Relaxed surfaces of Ta4C8Ti8Au11Pt (R-3m)

Miller indices refer to the conventional cell with roughly a = 6.2 Å, c = 40.3 Å. A slab's termination, or an adsorbate's site, needn't be the most stable one. Unless it was free, the lattice is the bulk crystal's, which may come from another functional.

A (0001) slab (11 Au, 8 C, 1 Pt, 4 Ta and 8 Ti atoms), relaxed in RPBE with the first 16 atoms held:
32
Lattice="6.2897 0 0 -3.1448 5.447 0 0 0 26.3521" pbc="T T F"
Au 0 0 6.226
Au -1.572 2.724 6.226
Au 1.572 2.724 6.226
Au 0 5.446 6.226
Ti 0 1.816 8.369
Ti 3.145 1.816 8.369
Ti -1.572 4.539 8.369
Ti 1.572 4.539 8.369
C 1.573 0.908 9.432
C 4.717 0.908 9.432
C 0 3.631 9.432
C 3.145 3.631 9.432
Ta 0 0 10.777
Ta 3.145 0 10.777
Ta -1.572 2.724 10.777
Ta 1.572 2.724 10.777
C 0 1.816 12.121
C 3.145 1.816 12.12
C -1.572 4.539 12.121
C 1.572 4.539 12.121
Ti 1.572 0.908 13.199
Ti 4.718 0.908 13.199
Ti 0 3.631 13.21
Ti 3.145 3.632 13.199
Au 0 0 15.317
Au 3.145 0.023 15.339
Au 1.593 2.712 15.339
Au 4.697 2.712 15.339
Pt 3.145 1.816 17.563
Au 0 1.799 17.672
Au -1.587 4.547 17.672
Au 1.587 4.547 17.672

A (0001) slab with H added as an adsorbate (11 Au, 8 C, 1 H, 1 Pt, 4 Ta and 8 Ti atoms), relaxed in RPBE with the first 16 atoms held:
33
Lattice="6.2897 0 0 -3.1448 5.447 0 0 0 26.3521" pbc="T T F"
Au 0 0 6.226
Au -1.572 2.724 6.226
Au 1.572 2.724 6.226
Au 0 5.446 6.226
Ti 0 1.816 8.369
Ti 3.145 1.816 8.369
Ti -1.572 4.539 8.369
Ti 1.572 4.539 8.369
C 1.573 0.908 9.432
C 4.717 0.908 9.432
C 0 3.631 9.432
C 3.145 3.631 9.432
Ta 0 0 10.777
Ta 3.145 0 10.777
Ta -1.572 2.724 10.777
Ta 1.572 2.724 10.777
C 0 1.817 12.123
C 3.145 1.816 12.118
C -1.572 4.539 12.12
C 1.572 4.538 12.12
Ti 1.573 0.907 13.195
Ti 4.717 0.906 13.196
Ti 0 3.631 13.207
Ti 3.145 3.631 13.2
Au -0.002 0.005 15.323
Au 3.139 0.012 15.301
Au 1.605 2.72 15.355
Au 4.694 2.703 15.363
Pt 3.126 1.728 17.628
Au 0.046 1.76 17.671
Au -1.484 4.628 17.707
Au 1.46 4.676 17.706
H 3.182 3.35 18.051

A (0001) slab with H added as an adsorbate (11 Au, 8 C, 1 H, 1 Pt, 4 Ta and 8 Ti atoms), relaxed in RPBE with the first 16 atoms held:
33
Lattice="6.2897 0 0 -3.1448 5.447 0 0 0 26.3521" pbc="T T F"
Au 0 0 6.226
Au -1.572 2.724 6.226
Au 1.572 2.724 6.226
Au 0 5.446 6.226
Ti 0 1.816 8.369
Ti 3.145 1.816 8.369
Ti -1.572 4.539 8.369
Ti 1.572 4.539 8.369
C 1.573 0.908 9.432
C 4.717 0.908 9.432
C 0 3.631 9.432
C 3.145 3.631 9.432
Ta 0 0 10.777
Ta 3.145 0 10.777
Ta -1.572 2.724 10.777
Ta 1.572 2.724 10.777
C 0 1.816 12.118
C 3.145 1.816 12.124
C -1.573 4.539 12.118
C 1.573 4.539 12.118
Ti 1.571 0.907 13.201
Ti 4.718 0.907 13.201
Ti 0.001 3.632 13.168
Ti 3.145 3.632 13.201
Au 0.001 0.001 15.326
Au -1.553 2.735 15.36
Au 1.552 2.737 15.358
Au 0.002 5.423 15.358
Pt 3.14 1.813 17.58
Au 0.002 1.795 17.705
Au -1.589 4.552 17.705
Au 1.598 4.554 17.705
H 3.13 1.807 19.13

A (0001) slab with OH added as an adsorbate (11 Au, 8 C, 1 H, 1 O, 1 Pt, 4 Ta and 8 Ti atoms), relaxed in RPBE with the first 16 atoms held:
34
Lattice="6.2897 0 0 -3.1448 5.447 0 0 0 26.3521" pbc="T T F"
Au 0 1.8 6.185
Au -1.586 4.547 6.185
Au 1.586 4.547 6.185
Pt 3.145 1.816 6.292
Au 0 0 8.538
Au 3.145 0.024 8.516
Au 1.593 2.711 8.516
Au 4.696 2.711 8.516
Ti 0 3.631 10.645
Ti 1.573 0.908 10.657
Ti 4.716 0.908 10.657
Ti 3.145 3.63 10.657
C 0 1.817 11.734
C 3.145 1.816 11.738
C -1.571 4.538 11.734
C 1.571 4.538 11.734
Ta -1.572 2.727 13.079
Ta 1.572 2.724 13.074
Ta -3.142 5.446 13.079
Ta -0.002 5.445 13.079
C 1.573 0.911 14.416
C 4.717 0.908 14.412
C 0.004 3.629 14.417
C 3.143 3.629 14.416
Ti -0.001 1.815 15.481
Ti 3.146 1.815 15.48
Ti -1.572 4.54 15.529
Ti 1.573 4.54 15.481
Au -1.572 2.733 17.608
Au 1.572 2.722 17.573
Au -3.137 5.441 17.611
Au -0.002 5.443 17.609
O 4.71 0.903 19.255
H 4.696 0.89 20.229

A (0001) slab with OH added as an adsorbate (11 Au, 8 C, 1 H, 1 O, 1 Pt, 4 Ta and 8 Ti atoms), relaxed in RPBE with the first 16 atoms held:
34
Lattice="6.2897 0 0 -3.1448 5.447 0 0 0 26.3521" pbc="T T F"
Au 0 1.8 6.185
Au -1.586 4.547 6.185
Au 1.586 4.547 6.185
Pt 3.145 1.816 6.292
Au 0 0 8.538
Au 3.145 0.024 8.516
Au 1.593 2.711 8.516
Au 4.696 2.711 8.516
Ti 0 3.631 10.645
Ti 1.573 0.908 10.657
Ti 4.716 0.908 10.657
Ti 3.145 3.63 10.657
C 0 1.817 11.734
C 3.145 1.816 11.738
C -1.571 4.538 11.734
C 1.571 4.538 11.734
Ta 0 0.002 13.082
Ta 3.145 0 13.075
Ta 1.572 2.721 13.076
Ta 4.718 2.721 13.076
C 1.572 0.906 14.42
C 4.717 0.906 14.42
C 0 3.638 14.407
C 3.145 3.627 14.414
Ti 0 1.849 15.516
Ti 3.145 1.811 15.476
Ti -1.572 4.526 15.486
Ti 1.572 4.526 15.486
Au 0 0.059 17.571
Au 1.637 2.7 17.637
Au 4.653 2.7 17.637
Au 0 5.369 17.576
O 3.145 2.599 19.446
H 3.145 3.406 19.99

A (0001) slab with OH added as an adsorbate (11 Au, 8 C, 1 H, 1 O, 1 Pt, 4 Ta and 8 Ti atoms), relaxed in RPBE with the first 16 atoms held:
34
Lattice="6.2897 0 0 -3.1448 5.447 0 0 0 26.3521" pbc="T T F"
Au 0 0 6.226
Au -1.572 2.724 6.226
Au 1.572 2.724 6.226
Au 0 5.446 6.226
Ti 0 1.816 8.369
Ti 3.145 1.816 8.369
Ti -1.572 4.539 8.369
Ti 1.572 4.539 8.369
C 1.573 0.908 9.432
C 4.717 0.908 9.432
C 0 3.631 9.432
C 3.145 3.631 9.432
Ta 0 0 10.777
Ta 3.145 0 10.777
Ta -1.572 2.724 10.777
Ta 1.572 2.724 10.777
C 0 1.817 12.12
C 3.144 1.816 12.124
C -1.57 4.538 12.119
C 1.571 4.539 12.12
Ti 1.572 0.906 13.201
Ti 4.717 0.908 13.202
Ti 0.002 3.63 13.177
Ti 3.146 3.633 13.201
Au 6.281 0.005 15.317
Au 3.126 0.007 15.355
Au 1.596 2.711 15.371
Au 4.7 2.735 15.357
Pt 3.226 1.765 17.619
Au -0.015 1.801 17.665
Au -1.624 4.566 17.675
Au 1.573 4.565 17.666
O 3.1 1.832 19.607
H 3.906 1.418 19.966
